Relaxed point defects in Al3N4H3 (P21)

Each is one defect in a periodic cell, named by the atoms that it adds and removes. Nearby atoms may have rearranged, and its site needn't be the most stable one. Unless it was free, the lattice is the bulk crystal's, which may come from another functional.

One N vacancy (Al36H36N47, charge +3), loosely relaxed in r2SCAN+rVV10:
119
Lattice="0 -10.0206 0 9.3609 -5.0103 0.0299 -0.5551 0 11.6318" pbc="T T T"
Al 5.416 -12.57 0.476
Al 8.533 -12.566 0.483
N 2.297 -10.661 0.451
N 5.417 -10.662 0.468
N 8.54 -10.661 0.48
Al 2.296 -7.555 0.454
Al 5.417 -7.563 0.477
Al 8.532 -7.56 0.489
N 2.294 -5.651 0.457
N 5.422 -5.66 0.463
N 8.544 -5.654 0.466
Al 2.3 -2.547 0.46
Al 2.289 -10.035 2.213
Al 5.412 -10.044 2.236
Al 8.525 -10.035 2.247
Al 2.28 -5.013 2.217
Al 5.417 -5.018 2.22
Al 8.526 -5.027 2.232
N 8.525 -13.166 2.283
N 5.4 -8.157 2.313
N 8.518 -8.152 2.298
N 2.287 -8.149 2.268
N 2.271 -3.136 2.268
N 5.404 -3.14 2.282
N 3.845 -10.678 3.086
N 6.964 -10.681 3.106
Al 0.709 -7.572 3.147
Al 3.835 -7.531 3.103
N 0.725 -5.664 3.084
N 6.966 -5.662 3.091
N 3.846 -5.648 3.078
N 0.729 -0.644 3.069
Al 6.964 -12.595 3.172
Al 6.963 -7.564 3.2
Al 0.712 -2.552 3.155
Al 3.832 -2.574 3.159
H 0.695 -10.322 4.037
H 3.869 -5.262 4.03
H 6.972 -5.279 4.045
H 3.799 -10.411 4.074
H 6.97 -10.352 4.078
H 0.734 -5.324 4.053
H 0.774 -7.991 4.715
N 6.948 -13.127 4.951
N 6.943 -7.99 5.011
N 3.564 -7.767 5.048
N 0.659 -3.002 4.967
N 3.769 -3.046 4.956
H 2.558 -7.541 5.19
H -0.203 -3.4 5.344
H 2.907 -3.432 5.34
H 6.068 -13.391 5.393
H 3.665 -8.672 5.496
H 6.219 -8.498 5.511
H 7.526 -12.624 5.623
H 4.104 -7.063 5.617
H 4.185 -2.417 5.648
H 1.026 -2.318 5.635
H 7.363 -7.306 5.652
H 4.742 -10.207 5.914
H 7.806 -9.993 5.998
H 1.542 -9.781 5.995
H 1.399 -4.858 6.025
H 4.629 -4.872 6.033
H 7.742 -4.895 6.005
H 2.682 -10.958 6.281
H 9.018 -11.056 6.417
H 5.87 -5.894 6.372
H 2.751 -5.77 6.37
H 9.042 -5.831 6.405
H 6.017 -11.052 6.49
N 5.098 -10.678 6.738
N 8.153 -10.611 6.733
N 1.875 -10.474 6.667
N 4.937 -5.608 6.681
N 1.838 -5.476 6.71
N 8.106 -5.547 6.709
H 4.876 -12.804 7.636
H 8 -12.83 7.638
H 1.733 -7.79 7.614
H 4.887 -7.779 7.629
H 7.996 -7.815 7.628
H 1.753 -2.83 7.614
Al 1.777 -10.066 8.479
Al 4.897 -10.081 8.49
Al 8.016 -10.082 8.52
Al 1.762 -5.052 8.514
Al 4.882 -5.076 8.483
Al 8.007 -5.068 8.509
N 7.994 -13.179 8.603
N 1.75 -8.158 8.575
N 4.873 -8.175 8.577
N 7.994 -8.174 8.591
N 4.875 -3.171 8.588
N 1.752 -3.145 8.59
N 3.33 -10.653 9.382
N 6.445 -10.656 9.406
Al 0.192 -7.529 9.434
Al 3.312 -7.529 9.436
Al 6.432 -7.533 9.448
N 0.202 -5.646 9.393
N 3.322 -5.647 9.389
N 6.439 -5.649 9.392
Al 0.188 -2.513 9.431
Al 3.318 -2.517 9.44
N 0.207 -0.632 9.37
Al 6.43 -12.542 9.45
N 6.422 -13.17 11.218
Al 0.188 -10.061 11.173
Al 3.308 -10.067 11.189
Al 6.429 -10.065 11.208
N 0.183 -8.156 11.202
N 3.306 -8.161 11.208
N 6.421 -8.159 11.22
Al 3.309 -5.058 11.194
Al 6.429 -5.057 11.198
Al 0.183 -5.046 11.188
N 3.307 -3.151 11.208
N 0.182 -3.14 11.201

One N vacancy (Al36H36N47, charge +1), loosely relaxed in r2SCAN+rVV10:
119
Lattice="0 -10.0206 0 9.3609 -5.0103 0.0299 -0.5551 0 11.6318" pbc="T T T"
Al 5.416 -12.561 0.476
Al 8.536 -12.558 0.479
N 2.299 -10.653 0.45
N 5.416 -10.652 0.467
N 8.54 -10.652 0.473
Al 5.409 -7.552 0.486
Al 8.53 -7.555 0.496
Al 2.296 -7.547 0.46
N 2.293 -5.642 0.45
N 5.424 -5.649 0.456
N 8.548 -5.648 0.46
Al 2.296 -2.541 0.461
Al 2.288 -10.03 2.216
Al 5.41 -10.037 2.241
Al 8.524 -10.032 2.248
Al 2.273 -5.008 2.215
Al 5.42 -5.015 2.22
Al 8.519 -5.024 2.23
N 8.519 -13.163 2.263
N 5.378 -8.151 2.309
N 2.285 -8.144 2.267
N 8.51 -8.15 2.292
N 2.268 -3.131 2.255
N 5.405 -3.136 2.265
N 3.842 -10.678 3.081
N 6.964 -10.68 3.089
Al 3.819 -7.515 3.128
N 0.723 -5.673 3.077
N 6.966 -5.67 3.079
N 3.843 -5.636 3.066
N 0.725 -0.642 3.052
Al 6.963 -12.595 3.188
Al 0.697 -7.58 3.157
Al 6.95 -7.57 3.22
Al 0.707 -2.556 3.175
Al 3.835 -2.583 3.166
H 0.68 -10.301 4.012
H 0.737 -5.279 4.03
H 3.864 -5.203 4.003
H 6.98 -5.237 4.018
H 3.809 -10.434 4.076
H 6.992 -10.336 4.058
H 0.731 -8.09 4.676
N 6.949 -13.208 4.911
N 0.657 -3.102 4.927
N 3.774 -3.139 4.915
N 6.898 -8.084 4.981
N 3.541 -7.689 5.075
H 2.837 -3.38 5.243
H 6.017 -13.363 5.295
H 9.072 -8.34 5.271
H 2.654 -7.193 5.308
H 6.114 -8.563 5.412
H 3.407 -8.598 5.518
H 7.456 -12.629 5.581
H 7.209 -7.36 5.639
H 4.237 -7.125 5.63
H 4.186 -2.512 5.61
H 1.036 -2.433 5.601
H 4.712 -10.165 5.969
H 1.465 -9.999 5.964
H 4.727 -4.92 6.044
H 7.815 -4.893 6.038
H 7.852 -9.966 6.052
H 1.477 -4.912 6.063
H 2.779 -10.965 6.333
H 8.992 -5.965 6.433
H 6.027 -10.969 6.509
H 9.049 -11.003 6.469
H 5.991 -5.845 6.49
H 2.903 -5.584 6.476
N 1.934 -10.529 6.693
N 1.908 -5.583 6.708
N 5.008 -5.648 6.713
N 8.085 -5.606 6.728
N 5.068 -10.701 6.753
N 8.13 -10.66 6.751
H 4.879 -12.787 7.65
H 1.742 -7.759 7.637
H 7.978 -7.803 7.648
H 1.751 -2.8 7.629
H 7.991 -12.796 7.657
H 4.893 -7.758 7.656
Al 1.783 -10.06 8.46
Al 4.899 -10.078 8.481
Al 8.019 -10.085 8.495
Al 1.766 -5.066 8.476
Al 4.895 -5.073 8.479
Al 8.019 -5.066 8.484
N 7.994 -13.181 8.613
N 1.752 -8.157 8.589
N 4.874 -8.172 8.598
N 7.992 -8.176 8.608
N 1.754 -3.156 8.594
N 4.877 -3.168 8.599
Al 6.435 -12.535 9.445
N 3.331 -10.651 9.388
N 6.446 -10.651 9.413
Al 0.191 -7.526 9.428
Al 3.312 -7.52 9.436
N 0.208 -5.646 9.391
N 3.328 -5.641 9.395
N 6.449 -5.644 9.405
Al 0.191 -2.514 9.422
Al 3.316 -2.515 9.433
N 0.218 -0.632 9.372
Al 6.436 -7.525 9.452
N 6.422 -13.159 11.219
Al 0.19 -10.057 11.164
Al 3.307 -10.06 11.183
Al 6.429 -10.055 11.202
N 0.188 -8.151 11.203
N 3.303 -8.155 11.211
N 6.414 -8.149 11.23
Al 3.309 -5.05 11.188
Al 0.183 -5.041 11.174
Al 6.435 -5.047 11.193
N 0.179 -3.134 11.202
N 3.305 -3.142 11.208

One N vacancy (Al36H36N47, charge -1), loosely relaxed in r2SCAN+rVV10:
119
Lattice="0 -10.0206 0 9.3609 -5.0103 0.0299 -0.5551 0 11.6318" pbc="T T T"
N 2.315 -10.661 0.426
Al 5.432 -12.54 0.501
Al 8.566 -12.541 0.529
N 5.427 -10.629 0.471
N 8.543 -10.634 0.469
Al 2.306 -7.55 0.486
Al 5.408 -7.535 0.524
Al 8.54 -7.524 0.505
N 2.314 -5.637 0.455
N 5.435 -5.628 0.462
N 8.553 -5.617 0.473
Al 2.302 -2.538 0.477
Al 2.304 -10.043 2.204
Al 8.515 -10.011 2.245
N 2.302 -8.196 2.218
Al 2.29 -5.027 2.241
Al 5.438 -5.01 2.243
N 8.579 -13.11 2.308
Al 5.397 -9.982 2.258
N 5.371 -8.106 2.311
N 8.515 -8.129 2.275
Al 8.565 -4.966 2.258
N 2.292 -3.141 2.256
N 5.427 -3.127 2.273
N 0.691 -5.624 3.048
N 0.748 -0.675 3.033
N 3.852 -10.694 3.056
N 6.957 -10.658 3.082
N 3.88 -5.627 3.067
N 7.003 -5.641 3.079
Al 6.998 -12.574 3.196
Al 6.95 -7.546 3.205
Al 0.721 -2.567 3.167
Al 3.853 -2.569 3.184
Al 3.694 -7.531 3.348
Al 0.887 -7.542 3.363
H 0.721 -10.27 3.97
H 3.882 -10.292 4.006
H 6.986 -10.279 4.038
H 0.756 -5.22 3.993
H 3.853 -5.217 4.011
H 6.999 -5.206 4.017
H 2.212 -6.983 4.33
H 0.463 -8.468 4.657
N 6.899 -13.201 4.914
N 7.002 -8.131 4.948
N 0.676 -3.123 4.917
N 3.789 -3.112 4.936
N 4.063 -8.38 4.998
H 9.09 -8.379 5.246
H 5.95 -13.324 5.267
H 6.095 -8.48 5.265
H 2.868 -3.415 5.253
H 3.136 -8.513 5.413
H 7.425 -12.661 5.605
H 4.443 -7.63 5.592
H 7.298 -7.417 5.619
H 1.04 -2.445 5.591
H 4.123 -2.42 5.614
H 1.439 -10.002 6.035
H 4.724 -10.005 6.052
H 7.782 -10.022 6.075
H 4.578 -5.03 6.073
H 1.464 -4.913 6.052
H 7.795 -4.902 6.053
H 2.637 -6.024 6.346
H 2.801 -10.852 6.405
H 5.937 -11.015 6.5
H -0.274 -5.908 6.492
H 9.015 -5.917 6.455
H 5.957 -5.832 6.46
N 1.864 -10.614 6.733
N 5.005 -10.691 6.769
N 8.129 -10.67 6.787
N 4.998 -5.655 6.766
N 1.831 -5.556 6.757
N 8.097 -5.59 6.752
H 1.732 -7.76 7.634
H 4.878 -12.774 7.667
H 8 -12.753 7.678
H 7.986 -7.778 7.666
H 4.884 -7.747 7.658
H 1.764 -2.759 7.655
Al 1.778 -10.055 8.479
Al 4.908 -10.067 8.489
Al 8.023 -10.065 8.512
Al 4.9 -5.053 8.493
Al 1.786 -5.044 8.493
Al 8.018 -5.041 8.498
N 8.003 -13.156 8.628
N 4.885 -8.159 8.604
N 8 -8.153 8.625
N 1.76 -8.146 8.59
N 1.763 -3.136 8.614
N 4.886 -3.145 8.621
N 3.334 -10.634 9.4
N 6.455 -10.637 9.428
Al 0.204 -7.501 9.439
Al 3.324 -7.51 9.441
N 0.217 -5.62 9.412
N 3.338 -5.629 9.413
N 6.457 -5.626 9.42
Al 0.199 -2.493 9.439
N 0.211 -0.612 9.392
Al 6.446 -12.519 9.472
Al 6.436 -7.508 9.465
Al 3.326 -2.496 9.453
N 6.442 -13.139 11.242
Al 0.199 -10.038 11.185
Al 3.322 -10.037 11.192
Al 6.434 -10.035 11.213
N 0.196 -8.135 11.2
N 3.314 -8.133 11.209
N 6.424 -8.128 11.238
Al 0.198 -5.032 11.199
Al 3.324 -5.034 11.204
Al 6.441 -5.025 11.211
N 0.185 -3.125 11.207
N 3.318 -3.125 11.223

One N vacancy (Al36H36N47, atomic moments summing to 0.4 μB), loosely relaxed in r2SCAN+rVV10:
119
Lattice="0 -10.0206 0 9.3609 -5.0103 0.0299 -0.5551 0 11.6318" pbc="T T T"
N 2.296 -10.642 0.442
N 2.301 -5.641 0.44
N 5.43 -5.648 0.446
Al 5.421 -12.552 0.482
Al 8.545 -12.548 0.486
N 5.43 -10.645 0.455
N 8.548 -10.643 0.475
Al 5.417 -7.55 0.481
Al 2.297 -7.545 0.462
Al 8.535 -7.543 0.495
N 8.545 -5.637 0.465
Al 2.295 -2.529 0.469
Al 2.303 -10.031 2.221
Al 5.404 -10.035 2.239
Al 2.28 -5.002 2.204
Al 5.43 -5.005 2.208
Al 8.527 -5.015 2.238
N 8.527 -13.156 2.264
Al 8.531 -10.025 2.25
N 2.293 -8.139 2.264
N 5.388 -8.142 2.293
N 8.515 -8.144 2.282
N 2.264 -3.131 2.252
N 5.418 -3.134 2.263
N 3.848 -10.7 3.028
N 3.854 -5.621 3.022
N 6.972 -10.674 3.076
Al 3.832 -7.504 3.139
N 0.733 -5.664 3.071
N 6.97 -5.664 3.073
N 0.729 -0.637 3.053
Al 6.967 -12.584 3.186
Al 0.709 -7.571 3.153
Al 6.954 -7.566 3.213
Al 0.71 -2.551 3.172
Al 3.838 -2.569 3.162
H 0.718 -10.319 4.023
H 3.868 -10.343 4.028
H 6.96 -10.324 4.044
H 0.753 -5.264 4.021
H 3.873 -5.205 3.967
H 6.978 -5.232 4.012
H 0.702 -8.047 4.679
N 6.967 -13.206 4.905
N 3.782 -3.184 4.894
N 0.641 -3.114 4.914
N 6.891 -8.109 4.962
N 3.557 -7.6 5.048
H 9.048 -8.344 5.241
H 2.838 -3.418 5.208
H 6.036 -13.337 5.301
H 6.059 -8.596 5.303
H 2.605 -7.286 5.314
H 3.658 -8.607 5.351
H 7.491 -12.633 5.569
H 4.194 -6.986 5.617
H 1.019 -2.451 5.598
H 4.166 -2.543 5.595
H 7.157 -7.4 5.654
H 4.643 -10.389 6.023
H 7.797 -4.904 6.043
H 1.457 -9.991 6.059
H 7.815 -10.019 6.055
H 1.429 -4.883 6.079
H 4.701 -4.86 6.056
H 2.742 -10.912 6.385
H 8.988 -5.959 6.447
H 2.849 -5.598 6.44
H -0.274 -5.955 6.456
H 5.963 -5.816 6.466
H 6.036 -11.074 6.576
N 1.815 -10.664 6.739
N 1.87 -5.55 6.722
N 4.994 -5.592 6.717
N 8.074 -5.609 6.737
N 5.069 -10.862 6.841
N 8.149 -10.674 6.766
H 1.746 -7.777 7.627
H 4.887 -7.814 7.628
H 7.992 -7.801 7.648
H 7.986 -12.777 7.668
H 4.878 -12.727 7.704
H 1.75 -2.769 7.657
Al 1.771 -10.077 8.479
Al 4.905 -10.102 8.494
Al 8.025 -10.083 8.499
Al 1.771 -5.051 8.485
Al 4.893 -5.056 8.484
Al 8.012 -5.06 8.486
N 7.995 -13.175 8.619
N 1.755 -8.166 8.583
N 4.882 -8.184 8.589
N 7.998 -8.172 8.608
N 4.877 -3.165 8.636
N 1.755 -3.145 8.616
N 3.326 -10.649 9.407
N 6.466 -10.647 9.43
Al 0.197 -7.523 9.426
Al 3.319 -7.528 9.427
Al 6.437 -7.523 9.442
N 0.215 -5.643 9.394
N 3.329 -5.647 9.394
N 6.447 -5.643 9.405
Al 0.189 -2.506 9.433
N 0.2 -0.627 9.388
Al 6.437 -12.529 9.459
Al 3.318 -2.51 9.452
N 6.434 -13.155 11.231
Al 0.188 -10.051 11.172
Al 3.313 -10.052 11.191
Al 6.438 -10.046 11.206
N 0.189 -8.147 11.201
N 3.306 -8.145 11.209
N 6.426 -8.14 11.224
Al 0.191 -5.04 11.175
Al 3.316 -5.045 11.185
Al 6.435 -5.041 11.191
N 0.18 -3.134 11.206
N 3.304 -3.137 11.224

One N vacancy (Al36H36N47, charge +2, atomic moments summing to 0.7 μB), loosely relaxed in r2SCAN+rVV10:
119
Lattice="0 -10.0206 0 9.3609 -5.0103 0.0299 -0.5551 0 11.6318" pbc="T T T"
N 2.299 -10.655 0.449
Al 5.418 -12.561 0.478
Al 8.538 -12.56 0.485
N 5.417 -10.653 0.463
N 8.538 -10.655 0.476
Al 5.415 -7.554 0.481
Al 8.532 -7.555 0.491
Al 2.297 -7.549 0.458
N 5.423 -5.65 0.457
N 2.295 -5.644 0.453
N 8.545 -5.648 0.462
Al 2.299 -2.541 0.462
Al 2.293 -10.032 2.213
Al 5.414 -10.041 2.235
Al 8.527 -10.034 2.246
Al 2.281 -5.012 2.216
Al 5.422 -5.016 2.219
Al 8.527 -5.027 2.231
N 8.527 -13.166 2.278
N 5.398 -8.156 2.308
N 8.519 -8.152 2.292
N 2.295 -8.147 2.268
N 2.274 -3.135 2.263
N 5.407 -3.139 2.275
N 3.847 -10.676 3.081
N 6.967 -10.678 3.096
Al 0.712 -7.572 3.145
Al 3.839 -7.522 3.11
N 0.726 -5.665 3.081
N 6.97 -5.665 3.085
N 3.848 -5.642 3.072
N 0.732 -0.644 3.063
Al 6.967 -12.591 3.177
Al 6.963 -7.566 3.206
Al 0.714 -2.553 3.157
Al 3.837 -2.577 3.168
H 0.697 -10.325 4.032
H 0.739 -5.312 4.046
H 6.977 -5.263 4.034
H 3.873 -5.237 4.018
H 3.8 -10.414 4.07
H 6.981 -10.346 4.068
H 0.785 -8.018 4.7
N 6.955 -13.151 4.935
N 3.778 -3.095 4.937
N 0.645 -3.029 4.95
N 6.932 -8.029 4.996
N 3.588 -7.752 5.054
H 2.582 -7.542 5.219
H -0.253 -3.374 5.294
H 2.874 -3.406 5.293
H 6.047 -13.36 5.352
H 3.721 -8.656 5.497
H 6.191 -8.537 5.471
H 7.507 -12.622 5.609
H 7.3 -7.324 5.647
H 4.123 -7.034 5.625
H 4.181 -2.459 5.63
H 1.002 -2.343 5.623
H 4.696 -10.267 5.928
H 7.826 -9.994 6.016
H 1.536 -9.837 5.994
H 1.42 -4.86 6.046
H 7.747 -4.901 6.024
H 4.647 -4.876 6.052
H 2.702 -10.973 6.314
H 5.885 -5.881 6.407
H 9.031 -5.845 6.426
H 2.784 -5.723 6.4
H 6.031 -11.008 6.506
H 9.052 -11.02 6.452
N 8.15 -10.634 6.743
N 1.868 -10.518 6.677
N 4.93 -5.634 6.687
N 8.089 -5.576 6.718
N 1.838 -5.513 6.714
N 5.085 -10.706 6.753
H 4.875 -12.785 7.649
H 1.729 -7.774 7.626
H 4.885 -7.771 7.641
H 7.989 -7.803 7.639
H 1.748 -2.817 7.624
H 7.994 -12.814 7.65
Al 1.775 -10.065 8.468
Al 4.894 -10.079 8.483
Al 8.016 -10.081 8.514
Al 1.761 -5.053 8.502
Al 4.879 -5.076 8.476
Al 8.007 -5.066 8.499
N 7.992 -13.179 8.611
N 1.747 -8.159 8.581
N 4.871 -8.174 8.587
N 7.992 -8.174 8.598
N 4.874 -3.173 8.595
N 1.751 -3.147 8.597
Al 6.429 -12.539 9.448
N 3.327 -10.654 9.384
N 6.444 -10.654 9.407
Al 0.19 -7.529 9.434
Al 3.309 -7.527 9.435
Al 6.432 -7.528 9.446
N 0.203 -5.648 9.395
N 3.319 -5.647 9.393
N 6.438 -5.646 9.396
Al 0.187 -2.513 9.429
Al 3.317 -2.517 9.437
N 0.207 -0.633 9.372
N 6.425 -13.16 11.222
Al 0.19 -10.057 11.167
Al 3.307 -10.059 11.182
Al 6.43 -10.055 11.202
N 0.186 -8.152 11.206
N 3.306 -8.153 11.211
N 6.417 -8.149 11.223
Al 3.308 -5.05 11.188
Al 0.183 -5.043 11.182
Al 6.432 -5.048 11.193
N 0.182 -3.136 11.205
N 3.308 -3.142 11.212
